Relaxed structures from a DFT study of Mg on Hf's site in HfZrO4 (P-1)

They can include metastable forms and reference structures, such as a clean host or a free molecule. Learned potentials proposed many of the starting structures, and made any amorphous part.

A periodic cell (Hf11MgO48Zr12, charge -2), relaxed in DD-RSH-CAM:
72
Lattice="-6.0065 5.1987 -5.2178 -6.0416 -5.2094 -5.2139 -3.3502 0.0228 10.493" pbc="T T T"
O -8.556 -0.92 -7.031
Zr -10.245 0.251 -6.757
Hf -7.331 -2.41 -6.272
Hf -7.339 2.829 -6.288
O -9.037 1.715 -5.966
O -10.948 -1.27 -5.329
O -6.305 -3.95 -5.121
O -6.24 1.286 -5.074
O -11.35 1.285 -5.037
O -8.138 -1.717 -4.415
O -8.083 3.515 -4.42
Hf -9.83 -2.825 -4.124
Hf -9.781 2.387 -4.093
Zr -6.887 -0.273 -3.686
Zr -12.054 -0.215 -3.669
O -8.59 0.9 -3.357
O -10.493 -1.347 -2.716
O -5.379 -1.337 -2.683
O -5.337 3.845 -2.733
O -5.797 1.344 -2.468
O -5.893 -3.941 -2.378
O -10.905 1.335 -2.441
O -12.799 -0.905 -1.797
O -7.693 -0.926 -1.809
O -2.526 -0.89 -1.817
O -7.662 4.29 -1.814
Zr -9.354 0.221 -1.485
Zr -4.242 0.195 -1.52
Zr -14.481 0.281 -1.434
Hf -6.453 -2.403 -1.091
Hf -6.456 2.832 -1.077
O -8.197 -3.489 -0.751
O -3.05 1.713 -0.778
O -8.152 1.701 -0.746
O -10.056 -1.273 -0.103
O -4.903 -1.273 -0.091
O -5.36 1.264 0.143
O -10.465 1.277 0.18
O -12.361 -1.714 0.825
O -7.233 -1.703 0.802
O -7.204 3.496 0.808
Hf -8.948 -2.805 1.123
Hf -8.92 2.397 1.127
Zr -6.039 -0.228 1.546
Zr -0.847 -0.15 1.517
Zr -11.226 -0.186 1.588
O -7.749 -4.306 1.842
O -2.606 0.899 1.842
O -12.869 0.885 1.911
O -7.726 0.91 1.863
O -9.598 -1.323 2.52
O -4.474 -1.338 2.515
O -9.585 3.866 2.531
O -10.036 -3.829 2.775
O -4.91 1.348 2.761
O -10.032 1.361 2.802
O -6.783 -0.884 3.417
Zr -3.329 0.223 3.726
Zr -8.489 0.221 3.759
Hf -5.622 -2.38 4.21
Hf -5.573 2.827 4.163
O -7.26 -3.507 4.43
O -7.276 1.713 4.484
O -3.968 -1.261 5.121
O -9.198 -1.2 5.127
O -9.109 3.951 5.15
O -4.468 1.278 5.377
O -6.283 -1.662 6.026
Mg -7.982 -2.749 6.326
Hf -8.031 2.4 6.365
Zr -5.153 -0.234 6.768
O -6.842 0.916 7.106

A periodic cell (Hf11MgO48Zr12, charge -1, net moment 1 μB), relaxed in DD-RSH-CAM:
72
Lattice="-6.0065 5.1987 -5.2178 -6.0416 -5.2094 -5.2139 -3.3502 0.0228 10.493" pbc="T T T"
O -8.563 -0.909 -7.082
Zr -10.293 0.196 -6.659
Hf -7.363 -2.412 -6.276
Hf -7.343 2.83 -6.295
O -9.058 1.699 -6.031
O -10.952 -1.282 -5.31
O -6.307 -3.928 -5.1
O -6.228 1.305 -5.077
O -11.342 1.262 -5.02
O -8.158 -1.701 -4.433
O -8.093 3.51 -4.438
Hf -9.832 -2.842 -4.109
Hf -9.789 2.399 -4.097
Zr -6.902 -0.256 -3.695
Zr -12.061 -0.23 -3.639
O -8.601 0.907 -3.367
O -10.492 -1.357 -2.699
O -5.394 -1.335 -2.705
O -5.306 3.869 -2.723
O -5.798 1.355 -2.473
O -5.858 -3.979 -2.351
O -10.907 1.335 -2.433
O -12.808 -0.922 -1.795
O -7.699 -0.937 -1.825
O -2.533 -0.889 -1.822
O -7.664 4.268 -1.826
Zr -9.349 0.223 -1.497
Zr -4.244 0.196 -1.523
Zr -14.488 0.277 -1.419
Hf -6.449 -2.404 -1.104
Hf -6.471 2.813 -1.073
O -3.056 1.706 -0.765
O -8.174 -3.521 -0.743
O -8.151 1.689 -0.74
O -10.033 -1.288 -0.085
O -4.906 -1.285 -0.106
O -5.362 1.258 0.148
O -10.459 1.254 0.185
O -7.227 -1.708 0.789
O -12.381 -1.617 0.815
O -7.212 3.498 0.804
Hf -8.912 -2.845 1.118
Hf -8.921 2.403 1.131
Zr -6.044 -0.233 1.544
Zr -0.852 -0.154 1.523
Zr -11.07 -0.264 1.566
O -7.73 -4.305 1.875
O -7.729 0.913 1.876
O -2.592 0.906 1.855
O -12.842 1.022 1.886
O -9.57 -1.339 2.509
O -4.478 -1.343 2.506
O -9.589 3.856 2.539
O -10.029 -3.829 2.788
O -10.055 1.34 2.793
O -4.908 1.341 2.769
O -6.794 -0.9 3.417
Zr -3.33 0.21 3.726
Zr -8.469 0.246 3.771
Hf -5.619 -2.386 4.21
Hf -5.562 2.826 4.163
O -7.257 -3.526 4.482
O -7.254 1.717 4.509
O -3.974 -1.273 5.12
O -9.22 -1.183 5.109
O -9.119 3.963 5.16
O -4.459 1.279 5.384
O -6.295 -1.646 6.022
Mg -8.041 -2.618 6.233
Hf -8.027 2.415 6.375
Zr -5.151 -0.229 6.776
O -6.826 0.946 7.114

A periodic cell (Hf11MgO48Zr12, charge +2), relaxed in DD-RSH-CAM:
72
Lattice="-6.0065 5.1987 -5.2178 -6.0416 -5.2094 -5.2139 -3.3502 0.0228 10.493" pbc="T T T"
O -8.613 -0.745 -7.174
Zr -10.34 0.158 -6.599
Hf -7.429 -2.33 -6.309
Hf -7.391 2.768 -6.274
O -9.105 1.711 -6.024
O -10.98 -1.249 -5.266
O -6.259 -3.861 -5.234
O -6.235 1.31 -5.092
O -11.385 1.276 -5.014
O -8.219 -1.617 -4.492
O -8.102 3.533 -4.43
Hf -9.845 -2.815 -4.096
Mg -4.844 -2.585 -4.079
Hf -9.779 2.432 -4.101
Zr -6.924 -0.212 -3.696
Zr -12.06 -0.099 -3.64
O -8.621 0.93 -3.344
O -5.434 -1.271 -2.662
O -5.272 3.894 -2.716
O -10.69 -1.335 -2.632
O -5.653 -3.889 -2.469
O -5.809 1.398 -2.458
O -10.924 1.382 -2.432
O -7.756 -0.969 -1.843
O -2.547 -0.891 -1.849
O -7.591 4.311 -1.829
Zr -9.332 0.238 -1.487
Zr -4.268 0.21 -1.515
O -12.736 -0.415 -1.277
Hf -6.453 -2.364 -1.085
Hf -6.454 2.808 -1.047
O -3.096 1.767 -0.8
O -8.107 -3.564 -0.668
O -8.13 1.728 -0.708
O -12.879 0.826 -0.57
O -9.986 -1.285 -0.062
O -4.911 -1.263 -0.086
O -10.404 1.263 0.163
O -5.365 1.284 0.175
O -7.222 -1.691 0.793
O -12.992 0.679 0.814
O -12.221 -1.871 0.927
O -7.223 3.577 0.959
Hf -8.91 -2.815 1.134
Hf -8.879 2.379 1.169
Zr -11.047 -0.265 1.505
Zr -0.818 -0.155 1.524
Zr -6.037 -0.226 1.563
O -7.724 0.88 1.889
O -2.503 0.985 1.862
O -7.736 -4.199 2.102
O -9.582 -1.343 2.549
O -4.424 -1.314 2.534
O -9.614 3.871 2.558
O -10.193 -3.832 2.703
O -10.057 1.335 2.773
O -4.847 1.327 2.77
O -6.786 -0.966 3.446
Zr -8.846 -4.988 3.714
Zr -3.263 0.234 3.706
Zr -8.473 0.231 3.779
Hf -5.437 -2.316 4.187
Hf -5.477 2.705 4.264
O -7.3 1.845 4.405
O -3.984 -1.258 5.13
O -9.231 -1.189 5.142
O -9.169 3.968 5.172
O -4.441 1.261 5.333
O -6.358 -1.821 5.951
Hf -8.019 2.44 6.373
Zr -5.285 -0.286 6.734
O -6.94 0.82 7.013

A periodic cell (Hf11MgO48Zr12, charge +2), relaxed in HSE06:
72
Lattice="-6.0065 5.1987 -5.2178 -6.0416 -5.2094 -5.2139 -3.3502 0.0228 10.493" pbc="T T T"
O -8.607 -0.734 -7.162
Zr -10.343 0.16 -6.601
Hf -7.427 -2.329 -6.311
Hf -7.391 2.767 -6.279
O -9.119 1.732 -6.044
O -10.971 -1.248 -5.254
O -6.277 -3.865 -5.233
O -6.243 1.303 -5.104
O -11.397 1.279 -5.024
O -8.209 -1.629 -4.477
O -8.091 3.518 -4.412
Hf -9.849 -2.812 -4.098
Mg -4.84 -2.6 -4.07
Hf -9.78 2.432 -4.101
Zr -6.914 -0.213 -3.696
Zr -12.054 -0.1 -3.636
O -8.637 0.908 -3.369
O -5.419 -1.277 -2.653
O -5.258 3.895 -2.714
O -10.672 -1.334 -2.625
O -5.666 -3.886 -2.476
O -5.824 1.402 -2.47
O -10.936 1.386 -2.436
O -7.738 -0.953 -1.823
O -2.533 -0.867 -1.829
O -7.573 4.333 -1.807
Zr -9.335 0.234 -1.491
Zr -4.273 0.212 -1.517
O -12.722 -0.397 -1.277
Hf -6.447 -2.365 -1.081
Hf -6.45 2.81 -1.047
O -3.112 1.788 -0.822
O -8.119 -3.542 -0.688
O -8.143 1.745 -0.73
O -12.881 0.837 -0.565
O -9.977 -1.284 -0.06
O -4.899 -1.26 -0.078
O -10.416 1.262 0.156
O -5.377 1.283 0.166
O -7.212 -1.71 0.817
O -13.004 0.683 0.826
O -12.216 -1.885 0.947
O -7.214 3.565 0.973
Hf -8.914 -2.814 1.135
Hf -8.879 2.377 1.168
Zr -11.045 -0.26 1.506
Zr -0.816 -0.149 1.523
Zr -6.032 -0.229 1.565
O -2.519 0.971 1.841
O -7.734 0.861 1.872
O -7.741 -4.21 2.092
O -4.408 -1.314 2.542
O -9.569 -1.345 2.557
O -9.611 3.863 2.556
O -10.205 -3.828 2.698
O -10.067 1.336 2.768
O -4.867 1.328 2.762
O -6.779 -0.962 3.469
Zr -8.85 -4.991 3.71
Zr -3.266 0.235 3.705
Zr -8.476 0.225 3.78
Hf -5.427 -2.318 4.191
Hf -5.477 2.703 4.264
O -7.314 1.875 4.376
O -3.969 -1.26 5.14
O -9.215 -1.196 5.148
O -9.159 3.967 5.175
O -4.451 1.251 5.331
O -6.347 -1.842 5.972
Hf -8.023 2.443 6.37
Zr -5.283 -0.287 6.732
O -6.96 0.799 6.986

A periodic cell (Hf11MgO48Zr12, charge +2), relaxed in DD-RSH-CAM:
72
Lattice="-6.0065 5.1987 -5.2178 -6.0416 -5.2094 -5.2139 -3.3502 0.0228 10.493" pbc="T T T"
O -8.612 -0.763 -7.198
Zr -10.331 0.166 -6.598
Hf -7.424 -2.331 -6.3
Hf -7.389 2.788 -6.275
O -9.083 1.699 -6.016
O -10.978 -1.251 -5.276
O -6.263 -3.856 -5.208
O -6.23 1.331 -5.08
O -11.37 1.281 -5.008
O -8.221 -1.595 -4.502
O -8.112 3.549 -4.438
Hf -9.827 -2.815 -4.09
Mg -4.906 -2.509 -4.075
Hf -9.782 2.432 -4.098
Zr -6.938 -0.186 -3.691
Zr -12.045 -0.148 -3.643
O -8.615 0.958 -3.326
O -10.596 -1.338 -2.655
O -5.44 -1.233 -2.655
O -5.275 3.914 -2.72
O -5.643 -3.867 -2.462
O -5.803 1.412 -2.457
O -10.942 1.334 -2.399
O -7.756 -0.979 -1.855
O -12.957 -0.994 -1.75
O -2.558 -0.895 -1.844
O -7.605 4.293 -1.836
Zr -9.329 0.229 -1.482
Zr -4.261 0.226 -1.503
Hf -6.446 -2.36 -1.081
Hf -6.46 2.808 -1.049
O -3.071 1.76 -0.774
O -8.125 1.709 -0.695
O -8.082 -3.596 -0.646
O -12.96 1.03 -0.434
O -9.982 -1.311 -0.071
O -4.91 -1.264 -0.084
O -10.404 1.253 0.189
O -5.355 1.287 0.179
O -12.313 -1.684 0.795
O -7.236 -1.667 0.772
O -12.992 0.81 0.84
O -7.241 3.587 0.905
Hf -8.882 -2.842 1.14
Hf -8.885 2.383 1.17
Zr -10.987 -0.28 1.514
Zr -0.827 -0.151 1.526
Zr -6.034 -0.231 1.563
O -7.702 0.908 1.912
O -2.498 0.998 1.89
O -7.681 -4.155 2.148
O -9.571 -1.353 2.54
O -4.441 -1.338 2.541
O -9.614 3.885 2.558
O -10.161 -3.829 2.724
O -10.045 1.339 2.783
O -4.846 1.311 2.774
O -6.804 -0.997 3.435
Zr -8.8 -4.976 3.726
Zr -3.265 0.216 3.725
Zr -8.46 0.238 3.79
Hf -5.478 -2.343 4.197
Hf -5.478 2.699 4.222
O -7.238 1.716 4.491
O -4.009 -1.28 5.132
O -9.244 -1.169 5.142
O -9.166 3.981 5.176
O -4.426 1.255 5.361
O -6.38 -1.798 5.985
Hf -8.022 2.446 6.371
Zr -5.27 -0.275 6.75
O -6.887 0.898 7.07
